Relaxed surfaces of TiV2N3 (R-3m)

Miller indices refer to the conventional cell with roughly a = 2.8 Å, c = 23.2 Å. A slab's termination, or an adsorbate's site, needn't be the most stable one. Unless it was free, the lattice is the bulk crystal's, which may come from another functional.

A (01-15) slab (30 N, 10 Ti and 20 V atoms, net moment 6.2 μB), relaxed in r2SCAN:
60
Lattice="2.8432 0 0 0 17.1979 0 0 0 25.5189" pbc="T T F"
N 1.422 13.305 7.669
N 1.422 1.563 8.126
N 0 10.152 8.213
V 0 2.977 8.328
Ti 0 0.116 8.377
N 0 7.149 8.368
Ti 1.422 8.654 8.417
V 1.422 11.597 8.412
N 1.422 15.824 8.465
V 0 14.158 8.634
V 1.422 5.796 8.819
N 1.422 3.786 9.511
N 0 12.255 9.685
V 1.422 1.807 10.317
N 0 0.329 10.359
N 1.422 8.918 10.421
V 0 10.375 10.416
Ti 0 7.408 10.497
Ti 1.422 16.005 10.496
N 0 14.541 10.707
N 1.422 5.935 10.763
V 0 4.44 10.863
V 1.422 13.047 10.922
N 0 2.552 11.641
N 1.422 11.106 11.762
V 0 0.631 12.451
V 1.422 9.213 12.532
N 0 7.754 12.61
N 1.422 16.347 12.571
Ti 1.422 6.249 12.759
Ti 0 14.848 12.759
N 0 4.743 12.909
N 1.422 13.348 12.948
V 1.422 3.284 12.986
V 0 11.867 13.068
N 1.422 1.391 13.757
N 0 9.946 13.878
V 1.422 16.648 14.596
V 0 8.058 14.656
N 1.422 6.562 14.756
N 0 15.154 14.812
Ti 0 5.089 15.022
Ti 1.422 13.69 15.023
V 0 2.123 15.103
N 1.422 3.579 15.098
V 1.422 10.69 15.202
N 0 12.168 15.16
N 0 0.242 15.834
N 1.422 8.711 16.008
V 1.422 6.701 16.7
V 0 15.537 16.885
V 1.422 0.901 17.107
Ti 1.422 3.843 17.102
Ti 0 12.381 17.141
N 1.422 13.871 17.054
N 0 5.348 17.151
V 0 9.521 17.191
N 0 2.346 17.306
N 1.422 10.934 17.393
N 1.422 16.39 17.85

A (01-15) slab (30 N, 10 Ti and 20 V atoms), relaxed in r2SCAN with the first 24 atoms held:
60
Lattice="2.8432 0 0 0 17.1979 0 0 0 24.6878" pbc="T T F"
N 1.422 3.712 10.846
N 0 12.311 10.846
V 1.422 1.803 11.678
V 0 10.402 11.678
N 0 0.328 11.811
N 1.422 8.927 11.811
Ti 0 7.424 11.928
Ti 1.422 16.023 11.928
N 1.422 5.92 12.046
N 0 14.519 12.046
V 0 4.446 12.179
V 1.422 13.045 12.179
N 0 2.537 13.01
N 1.422 11.136 13.01
V 0 0.628 13.841
V 1.422 9.226 13.841
N 0 7.752 13.975
N 1.422 16.351 13.975
Ti 1.422 6.249 14.092
Ti 0 14.848 14.092
N 0 4.745 14.21
N 1.422 13.344 14.21
V 1.422 3.271 14.343
V 0 11.87 14.343
N 0 2.681 7.356
N 1.422 11.28 7.356
V 1.422 4.103 7.53
V 0 12.702 7.53
Ti 1.422 1.194 7.581
N 1.422 8.284 7.557
Ti 0 9.793 7.581
N 0 16.883 7.557
V 0 6.934 8.004
V 1.422 15.533 8.004
N 0 4.935 8.686
N 1.422 13.534 8.686
V 0 2.963 9.533
V 1.422 11.562 9.533
N 1.422 1.49 9.57
N 0 10.089 9.57
Ti 1.422 8.578 9.688
Ti 0 17.177 9.688
N 0 7.097 9.929
N 1.422 15.696 9.929
V 1.422 5.598 10.043
V 0 14.197 10.043
N 1.422 1.397 15.073
N 0 9.996 15.073
V 0 8.077 16.048
V 1.422 16.676 16.048
Ti 0 4.955 16.222
N 1.422 6.425 16.168
Ti 1.422 13.554 16.222
N 0 15.023 16.168
V 0 2.037 16.348
V 1.422 10.636 16.348
N 1.422 3.503 16.511
N 0 12.102 16.511
N 0 0.32 17.053
N 1.422 8.918 17.053

A (01-18) slab (36 N, 12 Ti and 24 V atoms), relaxed in r2SCAN:
72
Lattice="2.8432 0 0 0 20.0214 0 0 0 24.7907" pbc="T T F"
N 1.422 8.253 7.352
N 1.422 18.264 7.352
V 0 6.805 7.558
V 0 16.815 7.559
Ti 0 9.757 7.704
Ti 0 19.767 7.704
N 1.422 1.272 7.815
N 1.422 11.283 7.815
N 0 4.644 7.858
N 0 14.655 7.858
V 0 2.702 8.248
V 0 12.713 8.248
V 1.422 5.029 9.22
V 1.422 15.04 9.22
N 0 6.565 9.456
Ti 1.422 8.074 9.482
N 0 16.576 9.455
Ti 1.422 18.084 9.482
N 1.422 3.048 9.682
N 0 9.597 9.706
N 1.422 13.059 9.682
N 0 19.607 9.706
V 1.422 1.026 9.993
V 1.422 11.037 9.993
V 0 3.49 11.124
V 0 13.5 11.124
N 1.422 4.974 11.298
N 1.422 14.984 11.298
Ti 0 6.491 11.422
Ti 0 16.502 11.422
N 0 1.44 11.479
N 0 11.451 11.479
N 1.422 7.986 11.617
N 1.422 17.997 11.617
V 0 9.431 11.844
V 0 19.442 11.844
V 1.422 1.874 12.947
V 1.422 11.885 12.947
N 0 3.319 13.174
N 0 13.33 13.174
N 1.422 9.865 13.311
N 1.422 19.876 13.311
Ti 1.422 4.814 13.369
Ti 1.422 14.824 13.369
N 0 6.331 13.493
N 0 16.342 13.493
V 1.422 7.815 13.667
V 1.422 17.826 13.667
V 0 0.268 14.797
V 0 10.279 14.797
N 1.422 1.709 15.085
N 0 8.257 15.109
N 1.422 11.719 15.085
N 0 18.268 15.109
Ti 0 3.231 15.309
N 1.422 4.74 15.335
Ti 0 13.242 15.309
N 1.422 14.751 15.335
V 0 6.276 15.57
V 0 16.287 15.57
V 1.422 8.603 16.542
V 1.422 18.614 16.542
N 1.422 6.661 16.933
N 1.422 16.671 16.933
N 0 0.022 16.976
N 0 10.033 16.976
Ti 1.422 1.549 17.087
Ti 1.422 11.559 17.087
V 1.422 4.501 17.232
V 1.422 14.511 17.232
N 0 3.052 17.439
N 0 13.063 17.439

A (01-12) slab (30 N, 10 Ti and 20 V atoms), relaxed in r2SCAN:
60
Lattice="2.8432 0 0 0 15.4654 0 0 0 26.4727" pbc="T T F"
V 0 2.817 7.604
V 0 10.55 7.604
N 1.422 1.402 7.75
N 1.422 9.135 7.75
Ti 0 0.126 8.389
Ti 0 7.858 8.389
N 1.422 3.868 8.554
N 1.422 11.601 8.554
N 1.422 6.448 8.851
N 1.422 14.18 8.851
V 0 5.03 9.445
V 0 12.763 9.445
V 1.422 2.277 9.831
V 1.422 10.01 9.831
N 0 0.866 10.255
N 0 8.598 10.255
Ti 1.422 7.18 10.778
Ti 1.422 14.912 10.778
N 0 3.329 10.896
N 0 11.062 10.896
N 0 5.811 11.355
N 0 13.543 11.355
V 1.422 4.427 11.907
V 1.422 12.16 11.907
V 0 1.73 12.18
V 0 9.463 12.18
N 1.422 0.354 12.69
N 1.422 8.086 12.69
N 1.422 2.821 13.236
Ti 0 6.687 13.236
N 1.422 10.554 13.236
Ti 0 14.42 13.236
N 1.422 5.288 13.783
N 1.422 13.021 13.783
V 0 3.911 14.293
V 0 11.644 14.293
V 1.422 1.215 14.566
V 1.422 8.947 14.566
N 0 7.564 15.118
N 0 15.297 15.118
N 0 2.312 15.577
N 0 10.045 15.577
Ti 1.422 6.195 15.695
Ti 1.422 13.928 15.695
N 0 4.776 16.217
N 0 12.509 16.217
V 1.422 3.364 16.641
V 1.422 11.097 16.641
V 0 0.612 17.028
V 0 8.345 17.028
N 1.422 6.927 17.622
N 1.422 14.66 17.622
N 1.422 1.774 17.919
N 1.422 9.507 17.919
Ti 0 5.516 18.084
Ti 0 13.249 18.084
N 1.422 4.24 18.723
N 1.422 11.972 18.723
V 0 2.825 18.869
V 0 10.557 18.869

A (10-11) slab (30 N, 10 Ti and 20 V atoms), relaxed in r2SCAN:
60
Lattice="2.8432 0 0 0 15.2019 0 0 0 28.8445" pbc="T T F"
N 0 1.701 7.58
Ti 1.422 0.611 8.25
V 0 2.886 9.08
V 1.422 10.598 9.064
N 0 14.474 9.156
N 1.422 4.251 9.58
N 0 9.283 9.584
N 0 11.898 9.609
N 1.422 1.716 9.898
V 1.422 13.257 10.123
V 0 5.434 10.332
Ti 1.422 8.182 10.468
Ti 0 0.489 10.755
V 0 10.748 11.332
V 1.422 3.094 11.403
N 0 6.977 11.545
N 1.422 14.593 11.732
N 0 4.462 12.026
N 1.422 12.081 12.026
N 1.422 9.513 12.115
N 0 1.943 12.327
V 1.422 5.857 12.637
V 0 13.447 12.674
Ti 0 8.35 13.013
Ti 1.422 0.797 13.268
V 1.422 10.961 13.733
V 0 3.362 13.801
N 1.422 7.252 14.073
N 0 14.863 14.229
N 1.422 4.731 14.422
N 0 12.332 14.422
N 0 9.802 14.615
N 1.422 2.211 14.771
V 0 6.1 15.043
V 1.422 13.703 15.11
Ti 1.422 8.665 15.576
Ti 0 1.112 15.831
V 1.422 3.606 16.207
V 0 11.218 16.17
N 0 7.519 16.517
N 1.422 15.151 16.728
N 0 5.001 16.818
N 1.422 12.583 16.817
N 1.422 10.071 17.112
N 0 2.485 17.299
V 1.422 6.369 17.441
V 0 13.916 17.512
Ti 0 8.973 18.088
Ti 1.422 1.28 18.376
V 0 4.028 18.512
V 1.422 11.406 18.721
N 1.422 7.747 18.946
N 0 12.765 19.235
N 0 0.18 19.26
N 1.422 5.212 19.263
N 0 10.19 19.688
V 0 6.577 19.764
V 1.422 14.066 19.78
Ti 1.422 8.852 20.593
N 0 7.762 21.264
